Relaxed crystal structures

Dy3Cu4Ge4 (Immm), relaxed in PBE:
{"group": "Immm", "cell": {"a": 4.203, "b": 6.657, "c": 13.96}, "sites": [["Dy", "2a", 0, 0, 0], ["Dy", "4j", 0.5, 0, 0.3696], ["Cu", "8l", 0, 0.3105, 0.3314], ["Ge", "4h", 0, 0.1916, 0.5], ["Ge", "4i", 0, 0, 0.2169]]}

DyCu2Ge2 (I4/mmm), relaxed in PBE:
{"group": "I4/mmm", "cell": {"a": 4.06, "c": 10.333}, "sites": [["Dy", "2a", 0, 0, 0], ["Cu", "4d", 0, 0.5, 0.25], ["Ge", "4e", 0, 0, 0.3806]]}

LaCu2Ge2 (I4/mmm), relaxed in PBE:
{"group": "I4/mmm", "cell": {"a": 4.251, "c": 10.2}, "sites": [["La", "2a", 0, 0, 0], ["Cu", "4d", 0, 0.5, 0.25], ["Ge", "4e", 0, 0, 0.3747]]}

ZrCuGe (Pnma), relaxed in PBE:
{"group": "Pnma", "cell": {"a": 6.586, "b": 4.019, "c": 7.433}, "sites": [["Zr", "4c", 0.0097, 0.25, 0.6958], ["Cu", "4c", 0.1723, 0.25, 0.0777], ["Ge", "4c", 0.7775, 0.25, 0.1003]]}

LaPtCuGe2 (P4/nmm), relaxed in PBE:
{"group": "P4/nmm", "origin": 2, "cell": {"a": 4.338, "c": 10.265}, "sites": [["La", "2c", 0.25, 0.25, 0.7576], ["Cu", "2a", 0.75, 0.25, 0], ["Ge", "2c", 0.25, 0.25, 0.1262], ["Pt", "2c", 0.25, 0.25, 0.3714], ["Ge", "2b", 0.75, 0.25, 0.5]]}

DyPtCuGe2 (P4/nmm), relaxed in PBE:
{"group": "P4/nmm", "origin": 2, "cell": {"a": 4.103, "c": 10.741}, "sites": [["Dy", "2c", 0.25, 0.25, 0.7674], ["Cu", "2a", 0.75, 0.25, 0], ["Ge", "2c", 0.25, 0.25, 0.1279], ["Pt", "2c", 0.25, 0.25, 0.3577], ["Ge", "2b", 0.75, 0.25, 0.5]]}

NdPtCuGe2 (P4/nmm), relaxed in PBE:
{"group": "P4/nmm", "origin": 2, "cell": {"a": 4.269, "c": 10.334}, "sites": [["Nd", "2c", 0.25, 0.25, 0.7602], ["Cu", "2a", 0.75, 0.25, 0], ["Ge", "2c", 0.25, 0.25, 0.1268], ["Pt", "2c", 0.25, 0.25, 0.3685], ["Ge", "2b", 0.75, 0.25, 0.5]]}

DyIrCuGe2 (P4/nmm), relaxed in PBE:
{"group": "P4/nmm", "origin": 2, "cell": {"a": 4.185, "c": 10.211}, "sites": [["Dy", "2c", 0.25, 0.25, 0.7563], ["Cu", "2a", 0.75, 0.25, 0], ["Ge", "2c", 0.25, 0.25, 0.1318], ["Ir", "2c", 0.25, 0.25, 0.3703], ["Ge", "2b", 0.75, 0.25, 0.5]]}

LaIrCuGe2 (P4/nmm), relaxed in PBE:
{"group": "P4/nmm", "origin": 2, "cell": {"a": 4.355, "c": 10.034}, "sites": [["La", "2c", 0.25, 0.25, 0.7526], ["Cu", "2a", 0.75, 0.25, 0], ["Ge", "2c", 0.25, 0.25, 0.1298], ["Ir", "2c", 0.25, 0.25, 0.3758], ["Ge", "2b", 0.75, 0.25, 0.5]]}

Zr3Cu4Ge2 (P-62m), relaxed in PBE:
{"group": "P-62m", "cell": {"a": 6.451, "c": 4.023}, "sites": [["Zr", "3g", 0.5905, 0, 0.5], ["Cu", "3f", 0.2395, 0, 0], ["Cu", "1b", 0, 0, 0.5], ["Ge", "2c", "1/3", "2/3", 0]]}

LaPt2CuGe (P4/nmm), relaxed in PBE:
{"group": "P4/nmm", "origin": 2, "cell": {"a": 4.233, "c": 10.763}, "sites": [["La", "2c", 0.25, 0.25, 0.737], ["Pt", "2a", 0.75, 0.25, 0], ["Ge", "2c", 0.25, 0.25, 0.1292], ["Pt", "2c", 0.25, 0.25, 0.3596], ["Cu", "2b", 0.75, 0.25, 0.5]]}

CeIrCuGe2 (P4/nmm), relaxed in PBE:
{"group": "P4/nmm", "origin": 2, "cell": {"a": 4.259, "c": 10.078}, "sites": [["Ce", "2c", 0.25, 0.25, 0.752], ["Cu", "2a", 0.75, 0.25, 0], ["Ge", "2c", 0.25, 0.25, 0.1291], ["Ir", "2c", 0.25, 0.25, 0.3718], ["Ge", "2b", 0.75, 0.25, 0.5]]}

PrIrCuGe2 (P4/nmm), relaxed in PBE:
{"group": "P4/nmm", "origin": 2, "cell": {"a": 4.325, "c": 10.029}, "sites": [["Pr", "2c", 0.25, 0.25, 0.7532], ["Cu", "2a", 0.75, 0.25, 0], ["Ge", "2c", 0.25, 0.25, 0.1309], ["Ir", "2c", 0.25, 0.25, 0.3762], ["Ge", "2b", 0.75, 0.25, 0.5]]}

NdIrCuGe2 (P4/nmm), relaxed in PBE:
{"group": "P4/nmm", "origin": 2, "cell": {"a": 4.302, "c": 10.04}, "sites": [["Nd", "2c", 0.25, 0.25, 0.7532], ["Cu", "2a", 0.75, 0.25, 0], ["Ge", "2c", 0.25, 0.25, 0.1309], ["Ir", "2c", 0.25, 0.25, 0.3752], ["Ge", "2b", 0.75, 0.25, 0.5]]}

DyPtCuGe2 (I-4m2), relaxed in PBE:
{"group": "I-4m2", "cell": {"a": 4.155, "c": 10.369}, "sites": [["Dy", "2a", 0, 0, 0], ["Cu", "2c", 0, 0.5, 0.25], ["Pt", "2d", 0, 0.5, 0.75], ["Ge", "4e", 0, 0, 0.382]]}
